Relaxed structures from a DFT study of these cases:
- the reaction Hf* + F* + NH3(g) → Hf(NH2)* + HF(g) at a top Hf atom (originally bonded to already come out onto the surface, 6.3 Å from its site, and has 6 F) on fluorinated monoclinic HfO2(-111), with 18.3 F per nm²
- the reaction Hf(NH2)* + 3 F* → Hf vacancy + HfF3(NH2)(g) at a top Hf atom (originally bonded to already come out onto the surface, 6.3 Å from its site, and has 6 F) on fluorinated monoclinic HfO2(-111), with 18.3 F per nm²
- the reaction Hf* + 4 F* → Hf vacancy + HfF4(g) at a top Hf atom (originally bonded to already come out onto the surface, 6.3 Å from its site, and has 6 F) on fluorinated monoclinic HfO2(-111), with 18.3 F per nm²
- the reaction Hf* + 4 F* + NH3(g) → Hf vacancy + HfF3(NH2)(g) + HF(g) at a top Hf atom (originally bonded to already come out onto the surface, 6.3 Å from its site, and has 6 F) on fluorinated monoclinic HfO2(-111), with 18.3 F per nm²
- a top Hf atom (originally bonded to already come out onto the surface, 6.3 Å from its site, and has 6 F) carrying 1 NH2 (the surface has 1 F fewer) on fluorinated monoclinic HfO2(-111), with 18.3 F per nm²

They can include metastable forms and reference structures, such as a clean host or a free molecule. Learned potentials proposed many of the starting structures, and made any amorphous part.

A slab (47 F, 2 H, 36 Hf, 1 N and 48 O atoms), relaxed in r2SCAN+rVV10 with the first 48 atoms held:
134
Lattice="11.8704 0 0 -4.9449 11.0328 0 0 0 30" pbc="T T F"
F 9.338 1.95 6.002
F 3.736 5.632 6
F -1.868 9.308 6
F 6.496 1.331 6.55
F 0.893 5.012 6.549
F 7.156 8.689 6.55
F 2.478 2.904 6.79
F 8.741 6.584 6.793
F 3.136 10.257 6.793
F -0.059 2.375 6.91
F 6.208 6.051 6.912
F 0.603 9.726 6.913
F 7.902 3.656 7.112
F 2.297 7.333 7.113
F -3.308 11.009 7.113
F 10.588 0.273 7.436
F 4.982 3.952 7.436
F -0.624 7.63 7.437
O 4.238 0.622 7.831
Hf 9.644 2.478 7.787
O -1.368 4.301 7.831
Hf 4.039 6.155 7.787
O 4.898 7.978 7.832
Hf -1.566 9.832 7.787
Hf 6.326 0.195 8.047
Hf 0.721 3.875 8.045
Hf 6.986 7.552 8.046
Hf 3.796 2.488 8.232
Hf -1.809 6.166 8.234
Hf 4.457 9.844 8.233
F 8.348 0.873 8.5
F 2.743 4.551 8.499
F -2.862 8.229 8.502
Hf 0.484 0.349 8.714
Hf 6.749 4.027 8.713
Hf 1.143 7.705 8.713
F 1.806 2.053 8.871
O 5.873 2.157 8.941
F 8.072 5.729 8.873
O 0.267 5.835 8.941
F 2.467 9.407 8.875
O 6.533 9.512 8.942
O -0.677 2.062 9.205
O 5.588 5.74 9.205
O -0.017 9.419 9.206
O 8.494 3.226 9.455
O 2.889 6.904 9.455
O -2.716 10.583 9.456
O 3.787 2.895 10.178
O -1.813 6.576 10.174
O 4.481 10.278 10.175
O 6.598 0.197 10.466
O 0.967 3.81 10.467
O 7.286 7.562 10.509
O 0.226 0.261 10.81
O 6.486 3.933 10.807
O 0.854 7.637 10.807
Hf 5.499 1.968 11.049
Hf -0.098 5.641 11.084
Hf 6.159 9.318 11.099
Hf -0.297 2.291 11.248
O 4.89 7.765 11.235
O 4.2 0.432 11.278
O -1.388 4.07 11.335
Hf 5.965 5.983 11.3
Hf 0.367 9.669 11.316
Hf 8.529 3.493 11.53
O 4.038 5.348 11.513
Hf 2.913 7.131 11.51
Hf -2.669 10.838 11.512
O 9.629 1.687 11.578
O -1.583 9.043 11.569
Hf 8.357 0.101 11.724
Hf -2.857 7.459 11.749
Hf 2.722 3.832 11.76
O 7.998 5.536 12.042
O 2.415 9.221 11.984
O 1.741 1.835 12.106
O 1.656 5.588 12.117
O 7.208 1.888 12.299
O -3.968 9.287 12.366
O 4.52 2.918 12.621
O -1.182 6.499 12.631
O 5.134 10.213 12.648
F -0.27 2.45 13.353
O 5.879 6.115 13.393
O 0.449 10.029 13.369
O 3.428 7.481 13.53
O 8.68 3.63 13.634
O -2.277 10.973 13.65
O 2.426 3.651 13.887
O -3.236 7.305 13.885
O 3.105 11.021 13.901
F 0.792 7.496 13.997
Hf 2.16 9.059 14.073
Hf 1.455 1.661 14.2
Hf 7.666 5.366 14.155
F 0.093 4.979 14.272
O 0.208 0.055 14.443
Hf 7.709 2.042 14.472
Hf 4.525 3.257 14.524
F 6.144 8.638 14.47
F 5.601 1.32 14.585
Hf -1.116 6.769 14.593
Hf -3.509 9.32 14.554
Hf 5.171 10.611 14.629
O 6.45 3.705 14.706
F 9.749 1.54 14.922
Hf 4.724 6.89 15.005
O -1.483 8.716 15.001
Hf -0.663 10.59 15.124
F 3.332 1.779 15.334
O 3.973 5.03 15.283
F 9.393 5.486 15.432
F 3.828 9.137 15.351
Hf 1.781 5.03 15.497
F 0.928 2.889 15.712
F 6.648 6.159 15.733
F 1.109 9.544 15.738
F 2.584 6.928 15.799
F -2.655 10.657 15.984
F 0.146 6.296 16.193
F 7.596 1.746 16.346
F 7.763 8.625 16.345
F 5.664 10.294 16.571
F 5.062 7.644 16.837
F 4.661 0.213 16.869
F 2.06 4.514 17.267
Hf 6.439 8.915 18.105
H -3.146 10.337 18.608
F 7.111 7.248 18.722
N -4.133 10.26 18.817
F 4.965 9.338 19.203
H -4.376 10.979 19.487

A molecule (3 F, 2 H, 1 Hf and 1 N atoms), relaxed in r2SCAN+rVV10:
7
pbc="F F F"
Hf 0.715 0.207 -0.187
F 1.459 1.159 1.27
F 1.69 -1.344 -0.665
F 0.647 1.351 -1.702
N -1.136 -0.353 0.33
H -1.657 -1.125 -0.064
H -1.718 0.105 1.019
